Relaxed structures: Mg(0001) on HfN(001) (rock salt structure)

The metal film is strained to fit the substrate, and the learned potential PET-MAD placed it. DFT then relaxed the substrate's upper half and the film's two nearest planes, with the rest of the film rigid.

The interface (40 Hf, 48 Mg and 40 N atoms), relaxed in r2SCAN+rVV10:
128
Lattice="-6.3852 6.3852 0 -9.5779 -6.3852 0 0 0 28.6038" pbc="T T F"
N -7.981 -4.789 5.5
N -11.174 -1.597 5.5
N -7.982 -1.597 5.5
N -4.789 -1.597 5.5
N -11.174 1.596 5.5
N -7.982 1.596 5.5
N -4.789 1.596 5.5
N -1.596 1.596 5.5
N -7.982 4.788 5.5
N -4.789 4.788 5.5
Hf -9.578 -3.193 5.663
Hf -6.385 -3.193 5.663
Hf -12.77 0 5.663
Hf -9.578 0 5.663
Hf -6.385 0 5.663
Hf -3.192 0 5.663
Hf 0 0 5.663
Hf -9.578 3.192 5.663
Hf -6.385 3.192 5.663
Hf -3.193 3.192 5.663
Hf -7.982 -4.789 7.816
N -9.578 -3.193 7.816
N -6.385 -3.193 7.816
Hf -11.174 -1.596 7.816
Hf -7.982 -1.596 7.816
Hf -4.789 -1.596 7.816
N -12.771 0 7.816
N -9.578 0 7.816
N -6.385 0 7.816
N -3.193 0 7.816
N 0 0 7.816
Hf -11.174 1.596 7.816
Hf -7.982 1.596 7.816
Hf -4.789 1.596 7.816
Hf -1.596 1.596 7.816
N -9.578 3.193 7.816
N -6.385 3.193 7.816
N -3.193 3.193 7.816
Hf -7.982 4.789 7.816
Hf -4.789 4.789 7.816
Hf -9.574 -3.199 10.05
Hf -6.379 -3.188 10.049
Hf -12.765 0.003 10.046
Hf -3.187 -0.004 10.049
Hf -3.187 3.186 10.048
Hf -9.569 -6.378 10.058
N -14.358 -1.593 10.134
N -11.173 -1.604 10.147
N -7.98 -1.6 10.147
Hf -9.578 -0.01 10.062
Hf -6.381 -0.001 10.064
N -11.17 1.595 10.145
N -7.98 1.594 10.127
N -4.787 1.594 10.148
Hf -9.575 3.192 10.062
Hf -6.38 3.198 10.063
N -7.975 4.792 10.145
N -7.972 -4.784 10.155
N -4.784 -1.595 10.174
N -1.592 1.592 10.161
N -9.58 -3.202 12.247
N -6.364 -3.18 12.25
N -12.755 0.002 12.231
N -3.193 3.178 12.243
N -15.935 0.013 12.29
N -9.594 -0.027 12.294
N -6.383 0.004 12.318
N -3.191 -0.005 12.274
Hf -7.984 1.596 12.343
N -9.573 3.186 12.309
N -6.363 3.209 12.311
Hf -7.952 -4.754 12.393
Hf -14.341 -1.565 12.358
Hf -11.192 -1.642 12.377
Hf -7.978 -1.594 12.378
Hf -4.776 -1.598 12.42
Hf -11.17 1.582 12.376
Hf -4.779 1.608 12.375
Hf -1.591 1.564 12.404
Hf -7.97 4.786 12.373
Mg -6.327 3.428 14.732
Mg -9.798 -0.317 14.833
Mg -6.804 0.289 14.828
Mg -9.324 2.746 14.857
Mg -15.313 0.239 15.012
Mg -7.976 -2.825 15.302
Mg -12.934 -1.678 15.257
Mg -2.185 -0.704 15.346
Mg -12.302 1.408 15.325
Mg -10.843 -3.812 15.352
Mg -4.137 1.526 15.463
Mg -5.063 -1.845 15.588
Mg -7.23 2.134 17.626
Mg -10.196 1.103 17.748
Mg -8.922 -4.301 17.814
Mg -10.917 -2.031 17.792
Mg -8.019 -0.977 17.765
Mg -6.494 5.272 17.751
Mg -6.045 -3.252 17.936
Mg -13.171 -0.012 17.872
Mg -5.124 0.015 17.923
Mg -2.219 1.035 17.899
Mg -4.286 3.236 17.895
Mg -9.424 4.189 17.88
Mg -10.75 -3.893 20.428
Mg -7.823 -2.829 20.428
Mg -12.878 -1.765 20.428
Mg -4.896 -1.765 20.428
Mg -9.951 -0.701 20.428
Mg -1.97 -0.701 20.428
Mg -15.006 0.364 20.428
Mg -7.025 0.364 20.428
Mg -12.08 1.428 20.428
Mg -4.098 1.428 20.428
Mg -9.153 2.492 20.428
Mg -6.227 3.556 20.428
Mg -9.065 -4.248 22.991
Mg -6.138 -3.184 22.991
Mg -11.193 -2.119 22.991
Mg -3.211 -2.119 22.991
Mg -8.266 -1.055 22.991
Mg -13.321 0.009 22.991
Mg -5.34 0.009 22.991
Mg -10.395 1.073 22.991
Mg -2.413 1.073 22.991
Mg -7.468 2.137 22.991
Mg -4.542 3.202 22.991
Mg -6.67 5.33 22.991

The strained film alone (48 Mg atoms), relaxed in r2SCAN+rVV10:
48
Lattice="-6.3852 6.3852 0 -9.5779 -6.3852 0 0 0 28.6038" pbc="T T F"
Mg -10.741 -3.871 15.214
Mg -7.82 -2.818 15.219
Mg -4.891 -1.752 15.226
Mg -12.862 -1.735 15.208
Mg -9.943 -0.68 15.198
Mg -1.962 -0.691 15.211
Mg -15.005 0.376 15.213
Mg -7.026 0.399 15.238
Mg -12.081 1.443 15.222
Mg -4.081 1.444 15.223
Mg -9.137 2.5 15.219
Mg -6.211 3.572 15.19
Mg -8.842 -4.259 17.823
Mg -5.917 -3.19 17.827
Mg -10.966 -2.127 17.814
Mg -8.047 -1.063 17.82
Mg -13.103 -0.001 17.824
Mg -5.122 0 17.823
Mg -10.174 1.063 17.822
Mg -2.19 1.064 17.824
Mg -7.245 2.134 17.822
Mg -4.317 3.191 17.816
Mg -9.38 4.256 17.824
Mg -6.451 5.316 17.826
Mg -10.75 -3.893 20.428
Mg -7.823 -2.829 20.428
Mg -12.878 -1.765 20.428
Mg -4.896 -1.765 20.428
Mg -9.951 -0.701 20.428
Mg -1.97 -0.701 20.428
Mg -15.006 0.364 20.428
Mg -7.025 0.364 20.428
Mg -12.08 1.428 20.428
Mg -4.098 1.428 20.428
Mg -9.153 2.492 20.428
Mg -6.227 3.556 20.428
Mg -9.065 -4.248 22.991
Mg -6.138 -3.184 22.991
Mg -11.193 -2.119 22.991
Mg -3.211 -2.119 22.991
Mg -8.266 -1.055 22.991
Mg -13.321 0.009 22.991
Mg -5.34 0.009 22.991
Mg -10.395 1.073 22.991
Mg -2.413 1.073 22.991
Mg -7.468 2.137 22.991
Mg -4.542 3.202 22.991
Mg -6.67 5.33 22.991

The substrate's slab alone (40 Hf and 40 N atoms), relaxed in r2SCAN+rVV10:
80
Lattice="-6.3852 6.3852 0 -9.5779 -6.3852 0 0 0 28.6038" pbc="T T F"
N -7.981 -4.789 5.5
N -11.174 -1.597 5.5
N -7.982 -1.597 5.5
N -4.789 -1.597 5.5
N -11.174 1.596 5.5
N -7.982 1.596 5.5
N -4.789 1.596 5.5
N -1.596 1.596 5.5
N -7.982 4.788 5.5
N -4.789 4.788 5.5
Hf -9.578 -3.193 5.663
Hf -6.385 -3.193 5.663
Hf -12.77 0 5.663
Hf -9.578 0 5.663
Hf -6.385 0 5.663
Hf -3.192 0 5.663
Hf 0 0 5.663
Hf -9.578 3.192 5.663
Hf -6.385 3.192 5.663
Hf -3.193 3.192 5.663
Hf -7.982 -4.789 7.816
N -9.578 -3.193 7.816
N -6.385 -3.193 7.816
Hf -11.174 -1.596 7.816
Hf -7.982 -1.596 7.816
Hf -4.789 -1.596 7.816
N -12.771 0 7.816
N -9.578 0 7.816
N -6.385 0 7.816
N -3.193 0 7.816
N 0 0 7.816
Hf -11.174 1.596 7.816
Hf -7.982 1.596 7.816
Hf -4.789 1.596 7.816
Hf -1.596 1.596 7.816
N -9.578 3.193 7.816
N -6.385 3.193 7.816
N -3.193 3.193 7.816
Hf -7.982 4.789 7.816
Hf -4.789 4.789 7.816
Hf -9.578 -3.193 10.049
Hf -6.385 -3.193 10.049
Hf -12.771 0 10.049
Hf -9.578 0 10.049
Hf -6.385 0 10.049
Hf -3.193 0 10.049
Hf 0 0 10.049
Hf -9.578 3.192 10.049
Hf -6.385 3.192 10.049
Hf -3.193 3.192 10.049
N -7.982 -4.789 10.096
N -11.174 -1.596 10.096
N -7.982 -1.596 10.096
N -4.789 -1.596 10.096
N -11.174 1.596 10.096
N -7.982 1.596 10.096
N -4.789 1.596 10.096
N -1.596 1.596 10.096
N -7.982 4.789 10.096
N -4.789 4.789 10.096
Hf -7.981 -4.789 12.227
Hf -11.174 -1.597 12.227
Hf -7.981 -1.597 12.227
Hf -4.789 -1.597 12.227
Hf -11.174 1.596 12.227
Hf -7.981 1.596 12.227
Hf -4.789 1.596 12.227
Hf -1.596 1.596 12.227
Hf -7.981 4.788 12.227
Hf -4.789 4.788 12.227
N -9.578 -3.193 12.377
N -6.385 -3.193 12.377
N -12.77 0 12.377
N -9.578 0 12.377
N -6.385 0 12.377
N -3.192 0 12.377
N 0 0 12.377
N -9.578 3.192 12.377
N -6.385 3.192 12.377
N -3.193 3.192 12.377

The strained film alone (48 Mg atoms), relaxed in r2SCAN+rVV10:
48
Lattice="-6.3852 6.3852 0 -9.5779 -6.3852 0 0 0 28.6038" pbc="T T F"
Mg -8.929 -5.797 14.496
Mg -11.058 -3.669 14.496
Mg -8.131 -2.605 14.496
Mg -13.186 -1.54 14.496
Mg -5.205 -1.54 14.496
Mg -10.26 -0.476 14.496
Mg -2.278 -0.476 14.496
Mg -7.333 0.588 14.496
Mg -12.388 1.652 14.496
Mg -4.406 1.652 14.496
Mg -9.461 2.716 14.496
Mg -6.535 3.781 14.496
Mg -9.107 -4.04 17.129
Mg -6.18 -2.976 17.129
Mg -11.235 -1.912 17.129
Mg -3.254 -1.912 17.129
Mg -8.309 -0.848 17.129
Mg -13.364 0.216 17.129
Mg -5.382 0.216 17.129
Mg -10.437 1.281 17.129
Mg -2.456 1.281 17.129
Mg -7.511 2.345 17.129
Mg -4.584 3.409 17.129
Mg -6.712 5.537 17.129
Mg -8.872 -5.805 19.757
Mg -11 -3.676 19.757
Mg -8.074 -2.612 19.757
Mg -13.129 -1.548 19.757
Mg -5.147 -1.548 19.757
Mg -10.202 -0.484 19.757
Mg -2.22 -0.484 19.757
Mg -7.275 0.58 19.757
Mg -12.33 1.645 19.757
Mg -4.349 1.645 19.757
Mg -9.404 2.709 19.757
Mg -6.477 3.773 19.757
Mg -9.315 -4.031 22.32
Mg -6.389 -2.967 22.32
Mg -11.444 -1.903 22.32
Mg -3.462 -1.903 22.32
Mg -8.517 -0.839 22.32
Mg -13.572 0.226 22.32
Mg -5.59 0.226 22.32
Mg -10.645 1.29 22.32
Mg -2.664 1.29 22.32
Mg -7.719 2.354 22.32
Mg -4.792 3.418 22.32
Mg -6.921 5.547 22.32
